Relaxed structures from a DFT study of a Ge dangling bond (backed by two Ge and one Si) near the interface of SiO2 on relaxed Si0.25Ge0.75(001)

They can include metastable forms and reference structures, such as a clean host or a free molecule. Learned potentials proposed many of the starting structures, and made any amorphous part.

A reaction's end (Ge70H5O72Si66, net moment 1 μB), relaxed in r2SCAN:
213
Lattice="11.2212 0 0 0 11.2212 0 0.0683 0.5976 30.4881" pbc="T T T"
O 10.602 5.535 0.073
O 11.098 0.361 0.351
Si 6.479 6.507 0.388
O 3.51 11.213 0.403
Ge 6.655 1.188 0.506
Ge 1.657 7.433 0.451
Si 4.779 4.792 0.654
O 5.278 9.423 0.724
Si 0.919 1.538 0.823
Si 10.068 10.389 0.818
Si 9.61 4.52 0.858
Si 2.728 0.426 1.814
Ge 2.898 5.815 1.826
Ge 5.665 2.964 1.917
Si 5.865 8.423 1.888
Ge 0.096 8.665 1.941
Ge 8.323 0.197 2.03
Ge 11.006 3.085 2.141
Ge 8.232 5.881 2.176
Ge 4.163 1.639 3.317
Ge 1.445 4.441 3.324
Ge 4.238 7.261 3.307
Ge 1.563 10.057 3.299
Ge 9.829 7.295 3.377
Ge 7.06 9.875 3.405
Ge 9.676 1.619 3.521
Ge 7.008 4.296 3.513
Ge 5.566 0.14 4.715
Ge 0.021 0.163 4.742
Si 2.817 3.036 4.751
Ge 5.547 5.777 4.788
Ge 11.227 5.817 4.76
Si 8.491 8.632 4.846
Si 2.875 8.658 4.752
Si 8.407 3.013 4.949
Ge 1.426 1.622 6.126
Ge 7.049 7.193 6.143
Ge 1.437 7.261 6.124
Ge 6.979 1.559 6.18
Si 4.162 4.39 6.172
Si 9.843 4.413 6.19
Si 4.211 10 6.157
Si 9.856 10.009 6.183
Ge 2.829 0.183 7.549
Ge 5.62 8.621 7.539
Ge 8.447 0.169 7.563
Ge 5.569 2.997 7.566
Ge 11.235 3.01 7.56
Ge 2.8 5.804 7.553
Ge 8.444 5.789 7.579
Ge 11.236 8.626 7.581
Ge 4.191 1.6 9.015
Ge 9.831 1.6 8.989
Ge 1.425 4.385 8.998
Ge 7.04 4.359 8.991
Ge 4.21 7.219 8.972
Ge 9.816 7.219 9.01
Ge 1.447 9.997 9.011
Ge 7.042 9.987 8.988
Si 2.83 3.018 10.399
Si 8.459 2.989 10.385
Ge 5.596 5.775 10.378
Ge 11.203 5.76 10.405
Si 2.85 8.605 10.396
Si 8.419 8.615 10.391
Ge 5.627 11.397 10.406
Ge 11.233 11.398 10.417
Si 9.797 9.979 11.742
Ge 1.453 1.63 11.799
Ge 7.076 1.615 11.793
Si 9.812 4.344 11.781
Si 4.203 4.384 11.769
Ge 1.444 7.172 11.76
Ge 7.018 7.203 11.767
Si 4.232 9.978 11.761
Ge 8.411 5.74 13.141
Ge 11.173 8.559 13.088
Ge 11.233 3.022 13.221
Ge 5.647 3.068 13.163
Ge 2.818 5.729 13.209
Ge 5.579 8.585 13.193
Ge 2.898 11.403 13.152
Ge 8.476 11.379 13.189
Ge 1.386 9.97 14.419
Ge 9.829 7.096 14.549
Ge 4.336 1.616 14.583
Ge 9.839 1.61 14.64
Ge 4.138 7.194 14.641
Ge 7.081 9.925 14.582
Ge 1.444 4.349 14.733
Ge 6.994 4.472 14.685
Si 8.505 8.528 15.933
Si 2.66 8.604 15.915
Si 8.424 3.029 15.989
Ge 0.081 11.355 15.96
Ge 5.755 11.372 16
Si 2.881 2.877 16.055
Ge 11.233 5.823 16.134
Ge 5.564 5.925 16.152
Ge 3.77 10.373 17.034
Si 2.04 0.862 17.137
Si 10.309 9.512 17.105
Si 7.223 1.549 17.341
Si 0.833 7.837 17.251
Si 4.273 4.294 17.393
Si 7.067 7.386 17.441
Ge 9.901 4.212 17.493
H 10.926 3.167 17.962
O 8.438 0.903 18.279
O 7.743 6.274 18.411
Si 5.559 2.659 18.548
O 3.312 5.074 18.519
O 6.506 8.553 18.469
H 3.975 10.012 18.502
O 9.89 9.926 18.648
O 1.867 0.801 18.798
O 1.028 7.707 18.899
O 4.372 1.606 18.988
Si 8.889 5.5 19.248
Si 9.022 11.082 19.375
Si 2.937 1.581 19.735
O 0.904 5.221 19.66
Si 2.392 4.62 19.776
O 9.956 6.608 19.791
O 2.284 3.037 19.868
O 6.253 3.157 19.925
Si 0.339 6.708 19.973
Si 6.672 9.165 19.964
O 7.716 10.393 20.047
O 9.998 0.604 20.457
O 8.17 4.819 20.543
O 5.226 9.688 20.505
Si 6.721 4.248 21.002
O 5.596 5.409 21.032
O 7.178 8.015 21.009
O 3.2 0.985 21.199
O 2.993 5.115 21.18
O 3.993 7.495 21.268
O 0.702 7.172 21.472
Si 4.244 5.962 21.708
Si 4.438 8.975 21.739
Si 10.578 11.444 21.934
O 10.069 9.928 22.15
O 3.136 9.802 22.195
O 0.966 11.433 22.198
O 6.826 3.477 22.405
Si 2.576 11.318 22.386
Si 6.961 7.985 22.619
O 5.555 8.767 22.925
O 9.912 1.217 23.013
O 6.927 6.462 23.148
Si 0.536 6.893 23.052
O 11.046 5.471 23.334
O 4.259 5.809 23.317
O 8.168 8.674 23.401
Si 9.695 9.132 23.495
O 10.779 7.979 23.717
O 3.136 0.592 23.823
O 1.959 6.967 23.798
Si 6.577 3.033 23.935
O 5.202 2.214 24.128
Si 9.342 1.943 24.335
O 9.854 3.451 24.309
O 7.731 1.983 24.35
Si 3.236 6.272 24.489
Si 10.167 4.983 24.602
Si 7.212 5.914 24.653
O 6.61 4.411 24.809
O 8.815 5.844 24.816
O 9.743 10.077 24.767
Si 4.089 1.336 24.907
O 2.826 4.969 25.335
O 3.955 7.355 25.444
O 9.842 1.228 25.701
O 3.146 2.38 25.695
O 6.562 6.985 25.695
O 11.032 5.115 25.954
Si 10.264 10.92 26.002
O 4.755 11.545 26.007
O 0.655 10.808 26.15
Si 3.231 3.825 26.391
Si 5.216 7.544 26.443
O 5.234 9.104 26.906
O 4.693 4.088 27.024
O 9.595 10.304 27.343
Si 4.522 10.527 27.269
O 2.915 10.369 27.428
Si 10.763 5.036 27.538
O 2.23 3.841 27.636
Si 1.453 11.012 27.551
O 5.038 6.607 27.75
O 1.421 1.359 27.894
O 9.236 5.475 27.858
O 10.982 3.517 28.097
Si 5.253 5.057 28.185
O 0.573 6.086 28.233
O 6.81 4.637 28.337
Si 1.218 2.866 28.406
Si 10.289 9.747 28.694
O 0.628 10.222 28.701
O 5.052 11.075 28.725
O 10.325 8.145 28.846
Si 8.109 5.32 29.004
Si 0.175 7.072 29.462
O 4.491 4.866 29.603
O 7.649 6.733 29.647
H 7.417 2.308 29.745
O 9.478 10.389 29.931
O 1.536 2.907 29.983
H 5.683 7.991 30.02
O 8.736 4.394 30.203
Si 5.061 11.363 30.349
H 2.739 9.048 30.418

A reaction's end (Ge70H5O72Si66, net moment 1 μB), relaxed in HSE06:
213
Lattice="11.2212 0 0 0 11.2212 0 0.0683 0.5976 30.4881" pbc="T T T"
O 10.508 5.556 0.076
O 11.153 0.312 0.37
O 5.449 9.319 0.446
Ge 6.702 1.185 0.498
Ge 1.64 7.381 0.469
O 3.618 11.159 0.451
Si 4.803 4.824 0.726
Si 6.688 6.375 0.732
Si 0.976 1.493 0.802
Si 10.098 10.368 0.833
Si 9.611 4.485 0.902
H 3.123 8.863 1.221
Si 5.926 8.377 1.707
Si 2.777 0.41 1.814
Ge 5.689 2.938 1.929
Ge 2.922 5.817 1.882
H 3.382 9.053 1.911
Ge 8.357 0.193 2.033
Ge 0.113 8.642 1.962
Ge 11.059 3.042 2.11
Ge 8.31 5.755 2.344
Ge 4.187 1.617 3.335
Ge 1.464 4.405 3.346
Ge 4.336 7.254 3.296
Ge 7.065 9.825 3.328
Ge 1.576 10.057 3.322
Ge 9.866 7.279 3.435
Ge 9.717 1.601 3.523
Ge 7.019 4.186 3.601
Si 2.926 8.63 4.739
Ge 5.593 11.305 4.688
Ge 0.028 0.14 4.759
Si 2.836 3.004 4.768
Ge 5.578 5.73 4.808
Ge 0.036 5.787 4.783
Si 8.48 8.614 4.839
Si 8.446 2.94 4.998
Ge 1.439 1.593 6.141
Ge 1.483 7.23 6.122
Ge 7 1.485 6.192
Si 4.177 4.359 6.187
Si 9.867 4.383 6.209
Ge 7.066 7.165 6.152
Si 4.235 9.974 6.159
Si 9.855 9.982 6.182
Ge 2.852 0.156 7.549
Ge 5.637 8.595 7.543
Ge 0.035 2.986 7.575
Ge 5.593 2.956 7.559
Ge 2.824 5.776 7.567
Ge 8.467 5.765 7.585
Ge 0.034 8.597 7.562
Ge 8.463 11.345 7.589
Ge 4.207 1.577 9.018
Ge 9.845 1.578 8.996
Ge 7.055 4.332 8.987
Ge 1.443 4.363 9.01
Ge 4.226 7.198 8.98
Ge 9.838 7.199 9.01
Ge 1.458 9.973 9.004
Ge 7.054 9.951 9.005
Si 2.848 2.998 10.403
Si 8.473 2.971 10.385
Ge 11.219 5.741 10.408
Ge 5.614 5.753 10.377
Si 2.86 8.586 10.395
Si 8.438 8.588 10.397
Ge 0.028 11.377 10.416
Ge 5.64 11.375 10.409
Si 9.81 9.962 11.74
Ge 1.466 1.612 11.8
Ge 7.086 1.6 11.789
Si 9.822 4.329 11.778
Si 4.216 4.369 11.768
Ge 1.455 7.158 11.76
Ge 7.031 7.182 11.771
Si 4.239 9.961 11.759
Ge 8.424 5.723 13.143
Ge 11.182 8.546 13.087
Ge 11.243 3.011 13.217
Ge 5.66 3.056 13.158
Ge 2.83 5.717 13.204
Ge 5.587 8.572 13.19
Ge 2.91 11.386 13.153
Ge 8.488 11.366 13.181
Ge 1.393 9.959 14.418
Ge 4.343 1.609 14.576
Ge 9.842 1.603 14.633
Ge 9.835 7.091 14.55
Ge 4.139 7.189 14.64
Ge 7.088 9.922 14.576
Ge 1.449 4.346 14.726
Ge 7.001 4.46 14.682
Si 8.51 8.528 15.927
Si 2.659 8.598 15.92
Ge 0.088 11.351 15.945
Si 2.887 2.875 16.037
Si 8.431 3.02 15.985
Ge 5.76 11.37 15.993
Ge 11.239 5.82 16.13
Ge 5.571 5.919 16.14
Ge 3.771 10.376 17.025
Si 2.047 0.868 17.115
Si 10.313 9.517 17.098
Si 7.216 1.556 17.338
Si 0.829 7.838 17.255
Si 4.269 4.295 17.375
Si 7.069 7.384 17.427
Ge 9.913 4.203 17.483
H 10.933 3.157 17.96
O 8.414 0.911 18.288
O 7.763 6.272 18.377
Si 5.546 2.669 18.536
O 3.307 5.078 18.494
O 6.498 8.537 18.462
H 3.972 10.019 18.495
O 9.889 9.95 18.631
O 1.86 0.825 18.773
O 1.012 7.709 18.904
O 4.362 1.61 18.96
Si 8.891 5.494 19.226
Si 9.01 11.086 19.369
Si 2.931 1.596 19.711
O 0.907 5.228 19.651
Si 2.396 4.634 19.758
O 9.95 6.595 19.786
O 2.291 3.054 19.854
O 6.209 3.178 19.921
Si 0.329 6.706 19.974
Si 6.659 9.159 19.95
O 7.712 10.376 20.031
O 9.973 0.611 20.458
O 8.153 4.815 20.505
O 5.215 9.694 20.482
Si 6.71 4.259 20.987
O 7.15 8.018 21.006
O 5.593 5.424 21.058
O 3.19 1.002 21.173
O 3 5.137 21.155
O 3.989 7.519 21.276
O 0.672 7.157 21.481
Si 4.234 5.984 21.71
Si 4.43 9.004 21.728
Si 10.568 11.47 21.931
O 3.136 9.84 22.188
O 10.067 9.959 22.168
O 0.956 11.463 22.174
O 6.857 3.489 22.385
Si 2.563 11.352 22.366
Si 6.938 8.011 22.613
O 5.545 8.812 22.913
O 9.912 1.245 23.012
Si 0.507 6.911 23.064
O 6.888 6.5 23.164
O 4.215 5.837 23.318
O 11.023 5.495 23.378
O 8.151 8.696 23.376
Si 9.671 9.154 23.496
O 10.751 8.002 23.715
O 3.102 0.652 23.8
O 1.928 7.005 23.809
Si 6.577 3.049 23.905
O 5.208 2.219 24.054
Si 9.34 1.96 24.338
O 9.866 3.46 24.333
O 7.731 2.015 24.35
Si 3.206 6.31 24.492
Si 10.133 4.999 24.63
Si 7.168 5.927 24.656
O 6.564 4.423 24.783
O 8.767 5.837 24.821
O 9.681 10.077 24.783
Si 4.089 1.381 24.86
O 2.796 5.015 25.346
O 3.933 7.387 25.446
O 9.83 1.229 25.696
O 3.203 2.445 25.679
O 6.524 6.985 25.712
O 4.755 11.579 25.941
O 10.956 5.143 26.002
Si 10.238 10.92 25.998
O 0.628 10.778 26.114
Si 3.215 3.877 26.4
Si 5.191 7.593 26.441
O 5.228 9.16 26.866
O 4.642 4.197 27.079
Si 4.519 10.586 27.214
O 9.59 10.325 27.356
O 2.915 10.428 27.38
Si 1.433 11.018 27.503
O 2.172 3.837 27.604
Si 10.711 5.057 27.585
O 1.336 1.368 27.815
O 5.009 6.715 27.788
O 9.21 5.551 27.951
O 10.932 3.535 28.13
Si 5.228 5.167 28.222
O 6.784 4.749 28.348
O 0.554 6.077 28.267
Si 1.17 2.859 28.378
O 5.051 11.174 28.647
Si 10.303 9.758 28.69
O 0.647 10.214 28.668
O 10.325 8.158 28.837
Si 8.059 5.413 29.073
Si 0.13 7.064 29.48
H 7.465 2.328 29.744
O 4.513 4.983 29.659
O 7.535 6.816 29.74
O 1.547 2.849 29.939
O 9.511 10.388 29.939
O 8.641 4.459 30.266
Si 5.133 11.356 30.283

A reaction's end (Ge70H5O72Si66, net moment 1 μB), relaxed in HSE06:
213
Lattice="11.2212 0 0 0 11.2212 0 0.0683 0.5976 30.4881" pbc="T T T"
O 3.842 0.407 0.022
O 10.616 5.58 0.162
O 11.167 0.276 0.394
Ge 6.872 1.209 0.469
Ge 1.708 7.422 0.521
O 5.278 9.473 0.493
Si 4.824 4.827 0.727
Si 6.67 6.439 0.723
Si 1.009 1.442 0.794
Si 9.659 4.502 0.914
Si 10.117 10.338 0.867
Si 3.01 0.402 1.467
Si 5.832 8.464 1.677
H 2.925 10.169 1.791
Ge 5.722 2.917 1.9
Ge 2.928 5.805 1.895
Ge 0.119 8.621 2.007
Ge 8.395 0.173 2.076
Ge 11.088 3.002 2.119
Ge 8.299 5.77 2.326
Ge 4.169 1.559 3.252
Ge 1.46 4.404 3.342
Ge 4.276 7.316 3.275
Ge 7.036 9.826 3.324
Ge 9.848 7.268 3.444
Ge 9.703 1.623 3.551
Ge 6.987 4.214 3.581
Ge 1.361 9.979 3.59
Si 2.833 2.97 4.713
Ge 5.566 11.306 4.673
Ge 0.019 5.775 4.787
Ge 5.538 5.771 4.778
Si 2.891 8.618 4.804
Si 8.45 8.608 4.836
Ge 11.128 0.176 4.905
Si 8.403 2.967 4.994
Si 4.152 4.35 6.147
Ge 6.967 1.491 6.185
Ge 1.441 1.605 6.155
Si 9.845 4.38 6.213
Ge 1.447 7.204 6.157
Ge 7.04 7.161 6.151
Si 4.223 9.982 6.172
Si 9.762 9.965 6.254
Ge 5.567 2.966 7.546
Ge 5.618 8.592 7.55
Ge 2.836 0.157 7.562
Ge 0.02 2.988 7.581
Ge 2.801 5.741 7.571
Ge 8.444 5.764 7.586
Ge 11.221 8.589 7.582
Ge 8.39 11.351 7.628
Ge 4.187 1.587 9.02
Ge 9.822 1.575 8.996
Ge 7.032 4.33 8.984
Ge 1.416 4.356 9.029
Ge 4.201 7.185 8.972
Ge 9.806 7.193 9.025
Ge 7.004 9.949 9.038
Ge 1.435 9.972 9.008
Si 2.825 2.992 10.413
Si 8.453 2.97 10.384
Ge 11.194 5.74 10.418
Ge 5.593 5.75 10.375
Si 2.838 8.577 10.391
Si 8.41 8.588 10.408
Ge 5.601 11.382 10.427
Ge 11.226 11.375 10.418
Si 9.789 9.96 11.743
Ge 1.444 1.605 11.805
Ge 7.068 1.599 11.791
Si 9.799 4.325 11.783
Si 4.197 4.367 11.768
Ge 1.435 7.156 11.763
Ge 7.007 7.176 11.775
Si 4.208 9.955 11.765
Ge 8.403 5.721 13.146
Ge 11.162 8.544 13.088
Ge 11.224 3.007 13.218
Ge 5.642 3.055 13.158
Ge 2.813 5.716 13.203
Ge 5.566 8.57 13.192
Ge 2.884 11.379 13.159
Ge 8.468 11.364 13.181
Ge 1.37 9.953 14.424
Ge 4.327 1.602 14.573
Ge 9.825 1.598 14.631
Ge 9.816 7.09 14.55
Ge 4.122 7.186 14.64
Ge 7.071 9.919 14.575
Ge 1.435 4.343 14.722
Ge 6.982 4.458 14.683
Si 8.495 8.53 15.929
Si 2.644 8.595 15.918
Ge 0.068 11.349 15.947
Si 2.874 2.872 16.031
Si 8.416 3.017 15.979
Ge 5.746 11.368 15.993
Ge 11.226 5.819 16.122
Ge 5.557 5.92 16.139
Ge 3.755 10.374 17.022
Si 2.03 0.867 17.106
Si 10.299 9.516 17.104
Si 0.816 7.834 17.25
Si 7.211 1.552 17.336
Si 4.263 4.288 17.367
Si 7.056 7.386 17.427
Ge 9.905 4.197 17.468
H 10.925 3.15 17.944
O 8.413 0.912 18.286
O 7.756 6.269 18.365
Si 5.538 2.66 18.529
O 3.301 5.068 18.486
O 6.49 8.533 18.469
H 3.954 10.018 18.494
O 9.88 9.949 18.64
O 1.843 0.826 18.763
O 4.351 1.599 18.936
O 1.009 7.696 18.896
Si 8.887 5.487 19.206
Si 9.001 11.089 19.373
O 0.901 5.208 19.634
Si 2.926 1.584 19.697
Si 2.393 4.623 19.75
O 9.947 6.584 19.772
O 2.296 3.043 19.86
O 6.191 3.159 19.922
Si 0.326 6.686 19.959
Si 6.654 9.161 19.955
O 7.698 10.385 20.029
O 9.959 0.612 20.469
O 8.151 4.798 20.48
O 5.21 9.689 20.491
Si 6.714 4.245 20.975
O 7.16 8.027 21.012
O 3.195 0.972 21.148
O 2.997 5.138 21.141
O 5.597 5.41 21.05
O 3.997 7.51 21.286
O 0.677 7.127 21.466
Si 4.239 5.971 21.703
Si 4.432 8.996 21.74
Si 10.565 11.472 21.938
O 3.137 9.83 22.205
O 10.062 9.962 22.182
O 0.955 11.454 22.157
O 6.895 3.481 22.371
Si 2.561 11.344 22.352
Si 6.947 8.013 22.619
O 5.551 8.807 22.922
O 9.934 1.255 23.027
Si 0.508 6.872 23.046
O 6.902 6.495 23.151
O 4.221 5.803 23.308
O 11.023 5.456 23.363
O 8.153 8.701 23.396
Si 9.683 9.135 23.501
O 10.747 7.963 23.684
O 3.09 0.68 23.775
O 1.927 6.959 23.795
Si 6.599 3.039 23.888
O 5.221 2.217 24.008
Si 9.367 1.949 24.369
O 7.757 2.02 24.356
O 9.919 3.44 24.43
Si 3.206 6.267 24.479
Si 10.154 4.998 24.647
Si 7.176 5.91 24.639
Si 4.11 1.378 24.823
O 6.566 4.411 24.766
O 8.772 5.814 24.808
O 9.744 10.028 24.806
O 2.809 4.97 25.337
O 3.927 7.348 25.429
O 9.847 1.184 25.71
O 3.256 2.418 25.704
O 6.528 6.961 25.695
O 4.801 11.543 25.848
O 10.982 5.241 26.004
Si 10.291 10.886 26.015
O 0.686 10.764 26.133
Si 3.246 3.857 26.411
Si 5.192 7.57 26.41
O 5.231 9.139 26.795
O 4.67 4.201 27.085
Si 4.594 10.59 27.15
O 9.649 10.295 27.377
O 2.995 10.522 27.431
Si 1.481 11.041 27.524
O 2.201 3.828 27.614
Si 10.736 5.122 27.587
O 1.303 1.387 27.821
O 5.015 6.724 27.777
O 9.238 5.636 27.951
O 10.932 3.582 28.086
Si 5.248 5.182 28.224
O 0.6 6.09 28.313
Si 1.155 2.884 28.371
O 6.812 4.791 28.357
O 5.296 11.151 28.513
Si 10.361 9.754 28.72
O 0.704 10.22 28.687
O 10.391 8.159 28.899
Si 8.082 5.481 29.068
Si 0.213 7.08 29.539
O 4.525 5.006 29.657
O 7.535 6.875 29.738
H 7.726 2.398 29.796
O 1.475 2.882 29.943
O 9.544 10.378 29.959
Si 5.301 11.466 30.122
O 8.698 4.532 30.245
H 2.783 9.033 30.465
